Relaxed structures from a DFT study of these cases:
- an O vacancy with added 2 H near the interface of amorphous Al2O3 on amorphous InGaZnO4
- an O vacancy near the interface of amorphous Al2O3 on amorphous InGaZnO4

They can include metastable forms and reference structures, such as a clean host or a free molecule. Learned potentials proposed many of the starting structures, and made any amorphous part.

A periodic cell (Al52Ga20H2In20O157Zn20, charge +2), relaxed in r2SCAN:
271
Lattice="11 0 0 0 11 0 0 0 25.6374" pbc="T T T"
Ga 8.302 3.696 0.284
O 0.353 9.882 0.286
O 7.559 9.437 0.354
In 2.545 3.845 0.492
Zn 6.848 0.21 0.61
O 5.589 7.135 0.642
O 1.474 7.536 0.911
Zn 3.732 0.413 0.966
Ga 5.728 5.218 1.104
O 8.916 5.295 1.063
In 10.917 6.045 1.11
O 5.868 3.175 1.194
In 9.422 9.046 1.176
In 3.508 7.228 1.261
O 3.865 5.203 1.397
O 9.118 2.611 1.545
O 3.054 2.129 1.647
O 0.395 0.92 1.715
Zn 0.007 2.832 1.677
Zn 1.833 9.913 1.815
O 5.483 0.255 2.124
O 0.933 4.423 2.16
O 9.788 7.422 2.523
Ga 5.827 2.021 2.577
O 8.916 10.436 2.667
O 6.412 5.569 2.874
Zn 8.482 5.741 2.963
O 4.336 7.785 3.093
Ga 10.498 0.222 3.167
O 0.6 9.659 3.403
Ga 2.905 1.995 3.469
Zn 8.877 2.756 3.48
O 1.312 6.7 3.596
In 4.34 9.889 3.56
O 7.23 1.829 3.713
O 4.664 2.613 3.905
Ga 1.419 4.843 3.94
Ga 10.95 7.898 3.899
Zn 5.081 4.638 4.033
O 2.941 0.323 4.189
O 9.313 4.457 4.22
O 1.675 2.972 4.345
In 6.147 7.351 4.298
O 6.195 9.425 4.352
In 7.671 10.884 4.436
O 10.132 1.445 4.456
Zn 3.049 7.064 4.465
O 3.282 5.123 4.57
O 8.011 6.885 5.029
Zn 1.655 10.07 5.052
O 3.115 8.821 5.209
O 6.254 4.11 5.526
Ga 5.698 2.337 5.579
Zn 0.095 2.806 5.617
O 10.791 8.051 5.684
O 0.839 4.857 5.809
O 8.983 10.128 5.844
In 8.332 4.949 5.963
O 6.663 0.884 6.056
O 5.099 6.775 6.067
In 2.756 3.976 6.355
O 4.1 2.255 6.57
Zn 0.37 6.478 6.715
In 8.81 8.196 6.68
O 1.014 10.665 6.775
In 4.046 8.266 7.028
In 9.975 0.435 7.113
Zn 2.755 0.841 7.111
O 9.704 2.562 7.091
O 1.455 2.479 7.154
Zn 5.665 5.35 7.38
O 9.495 6.23 7.366
O 4.242 10.354 7.407
O 1.881 7.561 7.595
O 7.452 4.463 7.8
O 7.026 8.755 7.785
In 6.407 10.807 7.813
Ga 0.946 9.154 7.875
O 3.986 4.474 7.97
O 10.205 8.892 8.436
O 8.38 0.379 8.507
Ga 4.349 2.697 8.536
O 6.025 1.905 8.633
In 8.037 2.579 8.551
In 0.238 3.076 8.772
Zn 8.574 5.547 9.017
O 3.293 1.152 9.104
O 4.244 8.283 9.137
O 10.879 1.002 9.258
O 5.921 6.075 9.269
Ga 3.885 10.176 9.318
O 1.976 9.698 9.366
O 9.466 3.856 9.646
Zn 2.27 7.517 9.588
In 6.357 8.114 9.675
O 5.675 10.424 9.943
Zn 1.583 0.506 9.982
O 1.66 3.911 10.004
Ga 10.008 7.958 10.067
O 8.337 7.097 10.204
O 4.503 3.399 10.374
Ga 4.706 5.264 10.361
O 0.479 6.932 10.377
In 9.324 0.243 10.486
Zn 5.978 1.425 10.573
O 7.902 1.801 10.678
O 3.191 6.352 10.794
Ga 2.84 3.001 11.18
O 9.753 9.377 11.266
O 2.079 1.393 11.584
In 1.199 5.34 11.619
In 9.146 3.09 11.71
O 3.429 9.359 11.777
O 5.421 5.909 12.029
Zn 7.504 6.391 11.983
Ga 4.233 7.5 11.964
O 5.936 8.436 11.975
O 5.152 1.243 12.274
O 10.981 3.657 12.302
Zn 5.082 10.324 12.284
O 10.06 1.027 12.418
O 8.117 4.684 12.472
O 2.796 4.176 12.571
Ga 0.854 1.268 12.918
Ga 9.809 8.95 13.075
O 8.314 7.795 13.246
Ga 2.299 9.142 13.257
Zn 4.334 4.863 13.423
O 0.548 8.297 13.387
O 3.24 7.388 13.485
O 0.553 5.628 13.64
Ga 5.94 2.032 13.689
O 7.809 2.215 13.75
Ga 6.693 8.466 13.798
O 1.488 10.771 13.806
O 5.868 3.836 14.02
Al 0.032 4.01 14.102
Al 7.714 4.109 14.088
O 6.268 10.225 14.051
O 0.708 2.354 14.363
O 9.507 10.024 14.539
Al 0.633 7.016 14.627
In 9.312 1.135 14.787
O 9.39 3.839 14.872
O 7.428 5.624 15.06
O 3.071 9.274 15.079
O 5.706 7.643 15.228
O 4.098 5.719 15.313
Al 3.613 7.545 15.299
O 5.325 1.476 15.384
Al 1.879 10.481 15.548
O 10.188 7.295 15.585
O 1.953 6.801 15.73
Al 6.184 10.954 15.66
O 3.03 3.396 15.766
Al 5.787 5.742 15.833
O 0.656 4.265 16
Al 2.438 5.063 16.039
Al 8.635 6.535 16.031
Al 9.799 9.037 16.018
Al 1.359 2.518 16.069
O 7.828 0.34 16.221
O 2.199 1 16.288
O 8.158 8.295 16.328
O 0.438 9.718 16.344
Al 4.568 2.79 16.385
O 10.474 1.898 16.549
Al 9.754 3.604 16.687
O 5.696 4.147 16.778
O 5.516 9.787 16.792
Al 6.491 8.253 16.929
O 8.029 2.86 17.248
O 8.904 5.198 17.2
O 3.931 7.698 17.272
O 6.617 6.43 17.381
Al 7.235 4.384 17.619
O 2.711 10.209 17.747
Al 7.872 1.196 17.768
O 2.49 5.229 17.816
Al 4.16 9.345 17.82
O 4.253 1.969 17.908
O 1.511 2.61 18.04
Al 2.603 1.078 18.126
Al 0.963 9.625 18.053
Al 2.693 6.901 18.293
O 10.298 3.562 18.498
O 1.348 7.989 18.547
O 10.164 9.133 18.549
O 6.451 0.582 18.641
Al 10.839 1.818 18.605
Al 1.131 4.339 18.621
O 6.721 8.543 18.715
O 0.822 0.237 18.827
O 9.268 0.855 18.788
O 0.103 5.79 18.886
Al 7.191 6.83 19.143
Al 9.438 5.095 19.207
O 7.444 4.787 19.335
O 8.925 6.88 19.338
Al 10.676 7.483 19.262
Al 5.076 1.566 19.449
O 4.541 9.385 19.624
Al 9.442 10.323 19.646
Al 6.358 10.035 19.747
O 3.312 0.939 19.893
O 3.424 6.777 19.918
O 1.863 4.29 20.32
O 5.932 6.439 20.347
O 0.411 1.946 20.439
O 5.952 2.853 20.431
O 7.954 10.155 20.504
Al 0.922 0.23 20.701
Al 4.816 7.802 20.689
Al 6.143 4.675 20.769
O 5.555 0.391 20.883
O 9.741 4.751 20.941
O 2.035 9.796 20.86
Al 3.726 10.504 20.908
Al 2.929 5.518 21.044
O 0.085 7.516 21.004
O 10.401 10.39 21.091
Al 1.256 3.059 21.426
O 6.126 8.797 21.546
O 4.365 4.627 21.632
Al 1.645 8.188 21.745
Al 6.582 1.718 21.76
Al 0.015 5.821 21.817
O 3.582 8.252 21.985
Al 7.564 9.614 22.13
O 8.241 2.362 22.218
O 1.8 6.306 22.165
O 7.161 4.87 22.309
Al 8.856 4.2 22.386
O 0.964 0.486 22.544
O 2.668 2.531 22.461
O 0.393 3.987 22.616
O 3.834 10.942 22.748
Al 4.141 3.415 22.895
Al 10.571 10.221 22.86
O 7.044 0.149 23.011
O 9.028 9.059 22.993
O 5.574 2.38 23.102
O 9.747 5.954 23.106
Al 2.463 0.948 23.187
O 0.771 8.858 23.309
Al 4.291 7.996 23.534
O 4.984 6.451 23.636
Al 6.541 5.75 23.725
Al 5.366 10.908 23.675
Al 8.607 1.636 23.819
Al 9.207 7.455 23.787
O 9.946 0.476 24.205
O 9.301 3.481 24.2
Al 0.09 3.834 24.305
O 7.528 7.151 24.255
O 5.427 9.194 24.264
O 4.036 3.472 24.668
O 2.974 8.432 24.756
H 2.249 10.488 24.762
O 2.143 0.441 24.895
Al 5.684 2.647 25.02
Al 0.904 8.375 25.04
O 6.653 4.56 25.083
O 5.113 0.818 25.182
O 7.454 1.907 25.165
O 0.977 5.049 25.191
O 0.659 2.469 25.277
O 10.193 7.681 25.257
Al 6.533 8.21 25.282
H 3.367 9.139 25.302
Al 0.319 0.702 25.517

A periodic cell (Al52Ga20H2In20O157Zn20, charge +2), relaxed in r2SCAN:
271
Lattice="11 0 0 0 11 0 0 0 25.6374" pbc="T T T"
O 7.57 9.422 0.224
Ga 8.348 3.689 0.252
O 0.404 9.835 0.253
In 2.562 3.806 0.468
Zn 6.988 0.22 0.644
O 5.697 7.096 0.665
Zn 3.826 0.511 0.963
In 3.537 7.207 1.002
In 9.422 9.031 1.022
Ga 5.733 5.191 1.074
O 8.928 5.285 1.056
O 1.42 7.609 1.101
O 5.81 3.172 1.163
In 10.918 6.044 1.156
O 3.863 5.191 1.295
O 9.139 2.627 1.556
Zn 0.028 2.81 1.622
O 0.357 0.904 1.671
O 2.983 2.094 1.72
Zn 1.701 9.594 1.827
O 5.623 0.3 2.155
O 0.944 4.38 2.173
O 8.769 10.514 2.423
O 9.61 7.462 2.473
Ga 5.835 2.094 2.584
O 6.369 5.492 2.875
Zn 8.412 5.741 2.93
Ga 10.357 0.205 3.036
O 4.192 7.574 2.981
In 4.032 9.731 3.234
O 0.424 9.652 3.398
Ga 2.833 2.083 3.529
Zn 8.906 2.799 3.483
O 1.033 6.651 3.639
O 7.25 1.908 3.699
O 4.611 2.634 3.902
Ga 10.709 7.898 3.871
Zn 4.988 4.655 4.029
Ga 1.292 4.824 3.968
In 7.293 10.817 4.083
O 9.346 4.515 4.2
In 5.995 7.298 4.228
O 5.853 9.357 4.188
Zn 2.853 7.03 4.286
O 2.961 0.4 4.393
O 10.147 1.385 4.412
O 1.57 2.975 4.459
O 3.177 5.114 4.553
O 7.878 6.85 4.988
O 2.908 8.79 5.055
H 3.516 0.503 5.188
Zn 1.295 9.786 5.196
O 6.161 4.126 5.549
O 8.661 10.038 5.469
Ga 5.568 2.382 5.614
O 10.69 8.209 5.663
O 6.373 0.786 5.837
Zn 0 3.072 5.758
O 0.81 4.978 5.884
In 8.281 4.88 5.953
O 4.994 6.833 6.067
In 9.655 0.611 6.375
In 2.691 4.072 6.429
O 3.936 2.281 6.58
In 8.627 8.209 6.552
O 9.326 2.738 6.684
Zn 0.288 6.627 6.734
O 0.755 10.792 6.768
In 3.862 8.347 6.901
Zn 2.443 0.999 7.279
O 1.272 2.645 7.298
O 9.416 6.339 7.325
O 4.027 10.444 7.272
Zn 5.62 5.463 7.393
O 1.697 7.791 7.606
In 6.331 10.841 7.653
O 7.381 4.546 7.819
O 7.001 8.825 7.772
O 3.984 4.508 7.985
Ga 0.771 9.387 8.022
O 8.425 0.48 8.089
O 6.035 1.922 8.547
In 8.05 2.626 8.462
Ga 4.357 2.745 8.571
O 10.066 9.086 8.654
Zn 8.549 5.589 8.995
O 4.161 8.377 9.015
O 3.262 1.223 9.149
In 0.307 3.122 9.103
Ga 3.842 10.271 9.182
O 5.872 6.179 9.271
O 1.933 9.819 9.421
O 10.965 1.129 9.598
O 9.419 3.836 9.58
Zn 2.276 7.626 9.571
In 6.28 8.196 9.663
O 5.666 10.454 9.749
In 9.333 10.947 9.948
O 1.858 3.977 10.072
O 8.323 7.099 10.22
Ga 9.992 7.93 10.177
Zn 1.635 0.509 10.288
O 4.604 3.449 10.385
Ga 4.732 5.323 10.408
O 0.509 6.954 10.365
Zn 6.088 1.311 10.517
O 8.041 1.538 10.531
O 3.231 6.466 10.786
Ga 2.987 3.031 11.282
O 9.778 9.422 11.309
In 1.319 5.418 11.633
O 2.215 1.46 11.789
In 9.131 2.833 11.751
O 5.906 8.559 11.928
O 3.384 9.421 11.854
O 5.477 5.992 12.044
Zn 7.561 6.317 11.979
Ga 4.247 7.579 11.992
O 10.941 3.74 12.101
O 5.226 1.28 12.218
O 8.145 4.568 12.397
Zn 4.99 10.389 12.428
O 2.917 4.296 12.573
O 10.149 1.153 12.8
Ga 0.967 1.319 13.129
Ga 9.817 8.967 13.106
O 8.312 7.791 13.194
Ga 2.289 9.151 13.346
O 0.563 8.28 13.412
Zn 4.405 4.979 13.488
O 3.281 7.382 13.515
Ga 5.95 2.079 13.679
O 7.813 2.224 13.744
O 0.624 5.608 13.659
Ga 6.708 8.481 13.764
Al 10.989 4.01 13.864
O 1.513 10.78 13.948
O 5.906 3.877 14.016
Al 7.769 4.113 14.066
O 6.255 10.236 14.054
O 1.02 2.672 14.338
O 9.505 9.957 14.594
Al 0.666 6.992 14.66
In 9.307 1.081 14.805
O 9.486 3.884 14.826
O 7.487 5.627 15.04
O 3.128 9.271 15.11
O 5.762 7.663 15.22
Al 3.674 7.552 15.338
O 5.336 1.491 15.362
O 4.167 5.745 15.371
O 10.223 7.255 15.609
O 2.001 6.799 15.747
Al 1.962 10.467 15.687
Al 6.189 10.966 15.666
O 3.09 3.442 15.849
Al 5.864 5.736 15.858
Al 1.411 2.569 16.106
Al 2.508 5.093 16.124
Al 8.663 6.514 16.073
Al 9.851 8.996 16.061
O 7.834 0.316 16.223
O 2.258 1.044 16.306
O 10.549 1.9 16.41
Al 4.616 2.794 16.415
O 0.719 4.295 16.407
O 8.215 8.277 16.374
O 0.48 9.688 16.395
Al 9.863 3.598 16.674
O 5.773 4.131 16.782
O 5.547 9.797 16.805
Al 6.54 8.268 16.941
O 8.095 2.802 17.212
O 8.932 5.15 17.202
O 3.985 7.713 17.298
O 6.67 6.443 17.374
Al 7.309 4.304 17.629
O 2.737 10.201 17.7
Al 7.928 1.157 17.778
O 4.32 1.948 17.923
O 2.623 5.258 17.887
Al 4.208 9.356 17.855
O 1.546 2.556 18.122
Al 0.991 9.598 18.108
Al 2.655 1.081 18.151
Al 2.776 6.92 18.353
O 10.295 3.495 18.53
Al 1.141 4.353 18.47
O 1.405 7.973 18.595
O 10.204 9.096 18.586
O 6.514 0.555 18.667
Al 10.909 1.808 18.729
O 6.771 8.538 18.728
O 9.346 0.82 18.771
O 0.111 5.77 18.844
O 0.871 0.199 18.893
Al 7.225 6.816 19.145
Al 9.475 5.051 19.22
O 7.476 4.746 19.333
Al 10.709 7.442 19.282
O 8.954 6.84 19.364
Al 5.137 1.532 19.465
O 4.578 9.374 19.645
Al 9.509 10.309 19.673
Al 6.414 10 19.794
O 3.376 0.902 19.896
O 3.485 6.793 19.971
O 1.868 4.3 20.286
O 5.997 2.825 20.442
O 5.981 6.419 20.361
O 0.448 1.897 20.526
O 8.02 10.181 20.531
Al 4.872 7.788 20.748
Al 0.981 0.19 20.771
Al 6.181 4.646 20.762
O 5.606 0.372 20.908
O 9.799 4.697 20.947
O 2.092 9.772 20.892
Al 3.782 10.483 20.942
Al 2.963 5.488 21.027
O 0.138 7.46 21.014
O 10.455 10.361 21.13
Al 1.331 3.063 21.408
O 6.209 8.803 21.505
O 4.398 4.597 21.623
Al 6.622 1.692 21.777
Al 0.087 5.765 21.818
Al 1.701 8.15 21.764
O 3.641 8.252 22.03
Al 7.63 9.603 22.145
O 8.285 2.327 22.232
O 1.866 6.278 22.178
O 7.199 4.84 22.299
O 2.718 2.47 22.441
Al 8.892 4.176 22.384
O 1.022 0.42 22.64
O 0.499 3.987 22.624
O 3.893 10.934 22.768
Al 4.174 3.376 22.879
Al 10.622 10.164 22.895
O 9.079 9.021 23.007
O 7.083 0.113 23.053
O 5.637 2.394 23.108
O 9.796 5.89 23.099
Al 2.525 0.914 23.254
O 0.8 8.802 23.297
Al 4.177 7.92 23.642
Al 6.566 5.716 23.708
O 5.007 6.418 23.684
Al 5.404 10.816 23.714
Al 8.648 1.593 23.826
Al 9.267 7.399 23.763
O 9.979 0.435 24.236
O 9.37 3.442 24.2
O 7.577 7.106 24.212
Al 0.149 3.82 24.296
O 5.394 9.116 24.263
O 4.036 3.387 24.655
O 2.884 8.181 24.823
H 2.479 10.384 24.873
O 2.299 0.338 24.989
Al 5.726 2.619 24.994
Al 1.033 8.294 25.017
O 6.69 4.519 25.064
O 5.18 0.789 25.189
O 7.506 1.906 25.178
O 0.776 2.424 25.222
O 0.982 5.041 25.236
O 10.271 7.615 25.228
Al 6.552 8.158 25.217
Al 0.401 0.648 25.493

A periodic cell (Al52Ga20H2In20O157Zn20, charge +2), relaxed in r2SCAN:
271
Lattice="11 0 0 0 11 0 0 0 25.6374" pbc="T T T"
Ga 8.359 3.73 0.164
In 2.398 3.916 0.285
O 7.603 9.408 0.275
O 0.431 10.023 0.29
O 5.724 7.063 0.626
Zn 6.909 0.165 0.655
Zn 3.494 0.299 0.72
O 9.088 5.285 0.981
In 3.562 7.228 0.961
Ga 5.68 5.186 1.073
In 9.498 9.191 1.079
O 5.612 3.059 1.191
O 3.81 5.189 1.249
In 0.017 6.218 1.195
O 1.505 7.821 1.156
H 4.105 2.61 1.509
O 3.183 2.215 1.65
O 8.89 2.682 1.615
Zn 10.793 3.01 1.565
O 0.379 1.137 1.716
Zn 1.765 9.738 1.811
O 0.93 4.449 2.123
O 5.926 0.28 2.338
O 9.645 7.519 2.474
Ga 6.103 2.089 2.628
O 8.914 10.581 2.569
O 6.423 5.476 2.831
Zn 8.475 5.713 2.816
O 4.287 7.682 2.909
Ga 10.506 0.332 3.121
In 4.263 9.838 3.159
O 0.535 9.731 3.406
Ga 3.005 2.116 3.523
Zn 8.99 2.826 3.578
O 1.099 6.692 3.58
Ga 10.771 7.947 3.846
O 7.323 2.014 3.949
O 4.758 2.665 3.854
Ga 1.36 4.851 3.905
Zn 5.069 4.68 4.049
O 9.363 4.584 4.199
Zn 2.933 7.091 4.197
In 6.071 7.328 4.246
In 7.447 10.83 4.213
O 3.156 0.417 4.304
O 1.685 2.986 4.335
O 5.975 9.372 4.267
O 10.21 1.456 4.549
O 3.241 5.161 4.482
O 7.944 6.953 5.041
O 3.027 8.811 5.03
H 3.689 0.528 5.115
Zn 1.367 9.692 5.22
Ga 5.746 2.384 5.583
O 6.224 4.178 5.568
O 10.801 8.191 5.637
O 8.815 10.107 5.64
Zn 0.131 2.94 5.665
O 0.864 4.925 5.805
O 6.463 0.762 5.931
In 8.32 5.028 5.936
O 5.051 6.793 6.048
In 2.787 4.066 6.34
O 4.067 2.288 6.499
In 9.827 0.554 6.718
Zn 0.369 6.579 6.682
In 8.755 8.257 6.664
O 0.89 10.73 6.778
In 3.946 8.322 6.888
O 9.687 2.663 7.034
Zn 2.609 0.928 7.194
O 1.462 2.584 7.172
O 9.505 6.306 7.319
O 4.088 10.406 7.305
Zn 5.668 5.416 7.384
O 1.797 7.716 7.574
O 7.474 4.517 7.79
O 7.014 8.792 7.787
In 6.404 10.829 7.755
O 3.998 4.498 7.963
Ga 0.855 9.305 8.012
O 8.433 0.447 8.331
In 8.058 2.622 8.536
Ga 4.355 2.725 8.519
O 10.129 8.915 8.477
O 6.036 1.934 8.565
In 0.244 3.089 8.813
Zn 8.61 5.574 8.994
O 4.202 8.317 9.02
O 3.295 1.2 9.103
Ga 3.86 10.204 9.216
O 10.952 1.061 9.322
O 5.903 6.107 9.27
O 1.962 9.769 9.431
Zn 2.287 7.523 9.541
O 9.471 3.875 9.653
In 6.305 8.142 9.657
O 5.653 10.442 9.826
O 1.687 3.919 10.03
Zn 1.619 0.565 10.097
Ga 9.99 7.933 10.082
O 8.321 7.085 10.201
In 9.371 0.213 10.365
O 4.525 3.415 10.367
Ga 4.718 5.281 10.379
O 0.487 6.927 10.351
Zn 5.998 1.386 10.527
O 7.928 1.75 10.605
O 3.21 6.387 10.776
Ga 2.875 3.028 11.21
O 9.742 9.374 11.249
In 1.187 5.338 11.624
O 2.173 1.412 11.684
In 9.152 3.018 11.72
O 3.406 9.357 11.816
O 5.911 8.476 11.948
O 5.439 5.926 12.041
Zn 7.525 6.36 11.972
Ga 4.224 7.514 11.977
O 5.196 1.232 12.244
O 10.989 3.622 12.305
O 10.082 0.997 12.357
Zn 5.018 10.334 12.354
O 8.136 4.648 12.463
O 2.815 4.225 12.579
Ga 0.849 1.247 12.93
Ga 9.795 8.966 13.056
O 8.3 7.799 13.225
Ga 2.273 9.123 13.283
Zn 4.356 4.886 13.446
O 0.526 8.277 13.382
O 3.241 7.359 13.497
O 0.509 5.608 13.629
Ga 5.955 2.015 13.682
O 7.826 2.187 13.726
Ga 6.678 8.454 13.785
O 1.458 10.746 13.839
O 5.881 3.819 14.011
Al 0.019 3.983 14.108
Al 7.724 4.094 14.085
O 6.239 10.207 14.069
O 0.668 2.314 14.386
O 9.502 10.027 14.529
Al 0.617 6.991 14.619
In 9.32 1.142 14.823
O 9.381 3.797 14.89
O 7.436 5.606 15.065
O 3.047 9.244 15.092
O 5.715 7.625 15.235
O 4.104 5.698 15.34
Al 3.604 7.52 15.314
O 5.329 1.465 15.376
O 10.177 7.273 15.577
Al 1.859 10.447 15.588
O 1.942 6.767 15.714
Al 6.178 10.939 15.679
O 3.023 3.373 15.781
Al 5.797 5.724 15.851
O 0.646 4.242 15.993
Al 9.791 9.017 15.985
Al 1.348 2.491 16.091
Al 2.42 5.037 16.051
Al 8.632 6.513 16.054
O 7.824 0.328 16.237
O 2.189 0.972 16.306
O 8.167 8.284 16.341
Al 4.568 2.769 16.393
O 0.407 9.691 16.385
O 10.48 1.885 16.588
Al 9.765 3.591 16.718
O 5.71 4.122 16.789
O 5.513 9.767 16.81
Al 6.501 8.242 16.944
O 8.923 5.178 17.214
O 8.041 2.83 17.274
O 3.927 7.675 17.274
O 6.639 6.408 17.393
Al 7.255 4.356 17.635
O 2.693 10.158 17.746
Al 7.879 1.165 17.799
O 2.449 5.215 17.824
Al 4.16 9.319 17.846
O 4.254 1.924 17.903
Al 2.595 1.034 18.144
O 1.514 2.584 18.058
Al 0.946 9.583 18.102
Al 2.707 6.874 18.314
O 10.304 3.547 18.545
Al 10.853 1.797 18.645
O 1.335 7.926 18.562
O 6.462 0.537 18.674
Al 1.162 4.291 18.702
O 6.753 8.515 18.727
O 10.187 9.107 18.654
O 9.281 0.84 18.817
O 0.837 0.217 18.86
O 0.14 5.72 19.132
Al 7.21 6.807 19.16
Al 9.44 5.04 19.318
Al 10.684 7.454 19.348
Al 5.067 1.503 19.442
O 7.459 4.734 19.358
O 8.942 6.826 19.373
O 4.555 9.346 19.64
Al 9.471 10.327 19.705
Al 6.38 9.973 19.804
O 3.341 0.868 19.892
O 3.494 6.728 19.9
O 1.988 4.183 20.325
O 5.931 2.808 20.425
O 5.97 6.402 20.374
O 0.44 1.938 20.477
O 7.981 10.164 20.551
Al 4.844 7.766 20.718
Al 0.953 0.22 20.752
Al 6.128 4.637 20.776
O 5.564 0.338 20.922
O 2.038 9.761 20.871
Al 2.981 5.473 21.024
Al 3.731 10.441 20.958
O 9.664 4.713 21.088
O 0.056 7.524 21.084
O 10.417 10.419 21.148
Al 1.35 2.999 21.482
O 6.193 8.768 21.494
O 4.401 4.583 21.648
Al 6.511 1.667 21.731
Al 0.084 5.785 21.821
Al 1.658 8.173 21.789
O 3.635 8.244 21.999
O 1.866 6.312 22.087
Al 7.626 9.524 22.149
O 8.197 2.163 22.214
Al 8.729 3.908 22.347
O 7.139 4.745 22.324
O 2.746 2.409 22.451
O 1.012 0.469 22.594
O 0.568 4.046 22.61
O 3.864 10.871 22.794
Al 4.157 3.347 22.888
Al 10.639 10.223 22.908
O 9.091 9.022 23.023
O 7.083 0.02 23.128
O 5.59 2.307 23.125
Al 2.502 0.865 23.322
O 10.147 5.989 23.337
O 0.819 8.878 23.318
O 5.058 6.401 23.64
Al 4.205 7.889 23.608
Al 6.601 5.684 23.741
Al 5.357 10.757 23.747
Al 8.416 1.268 23.778
Al 9.377 7.45 23.85
O 9.238 3.654 24.097
O 9.95 0.463 24.22
Al 10.949 4.32 24.21
O 7.662 7.058 24.219
O 5.441 9.059 24.258
O 4.034 3.415 24.657
O 2.911 8.103 24.778
O 2.178 0.754 25.02
Al 5.667 2.546 25.015
Al 1.107 8.472 25.046
O 6.661 4.496 25.141
O 7.445 1.863 25.154
O 1.041 5.345 25.186
Al 6.621 8.128 25.22
O 5.123 0.702 25.252
O 0.496 2.795 25.287
O 10.327 7.787 25.32
Al 0.429 0.882 25.493
